Relaxed crystal structures

K3MnO3Br (P63/m), relaxed in r2SCAN:
{"group": "P6_3/m", "cell": {"a": 9.093, "c": 4.824}, "sites": [["Mn", "2b", 0, 0, 0], ["O", "6h", 0.1465, 0.1745, 0.25], ["K", "6h", 0.3561, 0.0611, 0.25], ["Br", "2c", "1/3", "2/3", 0.25]]}

K7Mn2O6I3 (P-6), relaxed in r2SCAN:
{"group": "P-6", "cell": {"a": 11.792, "c": 4.841}, "sites": [["Mn", "2g", 0, 0, 0.2499], ["O", "3j", 0.1043, 0.1381, 0], ["O", "3k", 0.1382, 0.0309, 0.5], ["K", "3j", 0.2818, 0.0695, 0], ["K", "3k", 0.2223, 0.281, 0.5], ["K", "1f", "2/3", "1/3", 0.5], ["I", "3j", 0.4913, 0.418, 0]]}

KMnCl3 (Pnma), relaxed in r2SCAN:
{"group": "Pnma", "cell": {"a": 8.809, "b": 3.865, "c": 14.373}, "sites": [["Mn", "4c", 0.1662, 0.25, 0.0543], ["K", "4c", 0.4349, 0.25, 0.8235], ["Cl", "4c", 0.2815, 0.25, 0.2068], ["Cl", "4c", 0.1729, 0.25, 0.4924], ["Cl", "4c", 0.0201, 0.25, 0.9]]}

K4MnO3I2 (P21/m), relaxed in r2SCAN:
{"group": "P2_1/m", "cell": {"a": 14.028, "b": 4.841, "c": 9.443, "beta": 107.36}, "sites": [["Mn", "2a", 0, 0, 0], ["O", "2e", 0.1054, 0.25, 0.0015], ["O", "2e", 0.9744, 0.25, 0.1407], ["O", "2e", 0.9199, 0.25, 0.8575], ["K", "2e", 0.7825, 0.25, 0.9911], ["K", "2e", 0.0525, 0.25, 0.716], ["K", "2e", 0.1623, 0.25, 0.2891], ["K", "2e", 0.4106, 0.25, 0.6377], ["I", "2e", 0.4068, 0.25, 0.2554], ["I", "2e", 0.7836, 0.25, 0.3967]]}

K7Mn2O6I3 (Cm), relaxed in r2SCAN:
{"group": "Cm", "cell": {"a": 22.562, "b": 4.847, "c": 11.657, "beta": 122.75}, "sites": [["Mn", "4b", 0, 0.2501, 0], ["O", "2a", 0.0763, 0, 0.0543], ["O", "2a", 0.9759, 0, 0.0945], ["O", "2a", 0.948, 0, 0.8518], ["O", "2a", 0.4241, 0, 0.9469], ["O", "2a", 0.5239, 0, 0.9033], ["O", "2a", 0.5518, 0, 0.1477], ["K", "2a", 0.0475, 0, 0.809], ["K", "2a", 0.1069, 0, 0.3037], ["K", "2a", 0.8458, 0, 0.8929], ["K", "2a", 0.6557, 0, 0.1104], ["K", "2a", 0.4505, 0, 0.1946], ["K", "2a", 0.3893, 0, 0.696], ["K", "2a", 0.6435, 0, 0.6605], ["I", "2a", 0.23, 0, 0.9281], ["I", "2a", 0.0151, 0, 0.4797], ["I", "2a", 0.7431, 0, 0.517]]}

K7Mn2O6Br3 (P-6), relaxed in r2SCAN:
{"group": "P-6", "cell": {"a": 11.298, "c": 4.805}, "sites": [["Mn", "2g", 0, 0, 0.2498], ["O", "3j", 0.1118, 0.1431, 0], ["O", "3k", 0.1431, 0.0272, 0.5], ["K", "3j", 0.2923, 0.0654, 0], ["K", "3k", 0.24, 0.2891, 0.5], ["K", "1f", "2/3", "1/3", 0.5], ["Br", "3j", 0.4939, 0.4063, 0]]}

K7Mn2O6Br3 (Cm), relaxed in r2SCAN:
{"group": "Cm", "cell": {"a": 21.649, "b": 4.813, "c": 11.259, "beta": 122.48}, "sites": [["Mn", "4b", 0, 0.2499, 0], ["O", "2a", 0.0783, 0, 0.0463], ["O", "2a", 0.9797, 0, 0.1055], ["O", "2a", 0.9421, 0, 0.8491], ["O", "2a", 0.4225, 0, 0.9567], ["O", "2a", 0.5192, 0, 0.8905], ["O", "2a", 0.5582, 0, 0.1503], ["K", "2a", 0.039, 0, 0.7859], ["K", "2a", 0.1184, 0, 0.3124], ["K", "2a", 0.8414, 0, 0.9074], ["K", "2a", 0.6578, 0, 0.0878], ["K", "2a", 0.4614, 0, 0.2201], ["K", "2a", 0.3753, 0, 0.6925], ["K", "2a", 0.6411, 0, 0.6601], ["Br", "2a", 0.2196, 0, 0.9088], ["Br", "2a", 0.026, 0, 0.4821], ["Br", "2a", 0.7414, 0, 0.5322]]}
